Relaxed surfaces of TiMoGa6 (Cmmm)

Miller indices refer to the conventional cell with roughly a = 5.3 Å, b = 8.6 Å, c = 5.3 Å. A slab's termination, or an adsorbate's site, needn't be the most stable one. Unless it was free, the lattice is the bulk crystal's, which may come from another functional.

A (110) slab (12 Ga, 2 Mo and 2 Ti atoms), relaxed in RPBE with the first 8 atoms held:
16
Lattice="5.1367 0 0 0 5.4058 0 0 0 21.5926" pbc="T T F"
Ti 2.841 0 9.648
Ga 0.272 1.341 9.648
Ga 2.841 2.703 9.648
Ga 0.272 4.065 9.648
Ga 4.261 0 11.945
Ga 1.693 1.341 11.945
Mo 4.261 2.703 11.945
Ga 1.693 4.065 11.945
Ga 1.341 0 7.062
Ga 3.958 1.414 7.276
Ga 3.958 3.991 7.276
Mo 1.424 2.703 7.569
Ti 0.54 0 14.174
Ga 3.171 1.331 14.28
Ga 3.171 4.075 14.28
Ga 0.533 2.703 14.612

A (110) slab (12 Ga, 2 Mo and 2 Ti atoms), relaxed in RPBE with the first 8 atoms held:
16
Lattice="5.1367 0 0 0 5.4058 0 0 0 21.5926" pbc="T T F"
Ga 1.341 0 5.812
Ga 3.958 1.414 6.026
Ga 3.958 3.991 6.026
Mo 1.424 2.703 6.319
Ti 2.841 0 8.398
Ga 0.272 1.341 8.398
Ga 2.841 2.703 8.398
Ga 0.272 4.065 8.398
Ga 4.129 0 10.744
Mo 4.192 2.703 10.668
Ga 1.604 1.372 10.776
Ga 1.604 4.034 10.776
Ti 0.461 0 12.955
Ga 3.113 1.336 13.076
Ga 3.113 4.07 13.076
Ga 0.45 2.703 13.418

A (110) slab (12 Ga, 2 Mo and 2 Ti atoms), relaxed in RPBE with the first 8 atoms held:
16
Lattice="5.1367 0 0 0 5.4058 0 0 0 21.5926" pbc="T T F"
Ga 0.533 2.703 5.73
Ga 3.171 1.331 6.063
Ga 3.171 4.075 6.063
Ti 0.54 0 6.169
Ga 4.261 0 8.398
Ga 1.693 1.341 8.398
Mo 4.261 2.703 8.398
Ga 1.693 4.065 8.398
Ga 0.333 1.334 10.748
Ga 2.978 2.703 10.662
Ga 0.333 4.072 10.748
Ti 2.895 0 10.8
Mo 1.534 2.703 12.766
Ga 4.035 1.42 13.107
Ga 4.035 3.986 13.107
Ga 1.397 0 13.321

A (110) slab with CO added as an adsorbate (1 C, 12 Ga, 2 Mo, 1 O and 2 Ti atoms), relaxed in RPBE with the first 8 atoms held:
18
Lattice="5.1367 0 0 0 5.4058 0 0 0 21.5926" pbc="T T F"
Ga 0.533 2.703 5.73
Ga 3.171 1.331 6.063
Ga 3.171 4.075 6.063
Ti 0.54 0 6.169
Ga 4.261 0 8.398
Ga 1.693 1.341 8.398
Mo 4.261 2.703 8.398
Ga 1.693 4.065 8.398
Ga 0.317 1.34 10.713
Ga 2.922 2.703 10.661
Ga 0.318 4.069 10.715
Ti 2.88 0 10.803
Mo 1.507 2.7 12.925
Ga 4.021 1.403 13.024
Ga 4.02 3.991 13.023
Ga 1.319 5.403 13.246
C 1.646 2.703 14.926
O 1.721 2.705 16.091

A (110) slab with CO added as an adsorbate (1 C, 12 Ga, 2 Mo, 1 O and 2 Ti atoms), relaxed in RPBE with the first 8 atoms held:
18
Lattice="5.1367 0 0 0 5.4058 0 0 0 21.5926" pbc="T T F"
Ga 1.341 0 5.812
Ga 3.958 1.414 6.026
Ga 3.958 3.991 6.026
Mo 1.424 2.703 6.319
Ti 2.841 0 8.398
Ga 0.272 1.341 8.398
Ga 2.841 2.703 8.398
Ga 0.272 4.065 8.398
Ga 4.137 0 10.731
Mo 4.195 2.703 10.692
Ga 1.613 1.368 10.755
Ga 1.616 4.035 10.754
Ti 0.429 5.4 12.978
Ga 3.093 1.323 13.073
Ga 3.091 4.075 13.072
Ga 0.564 2.697 13.381
C 0.232 5.388 15.059
O 0.135 5.38 16.216
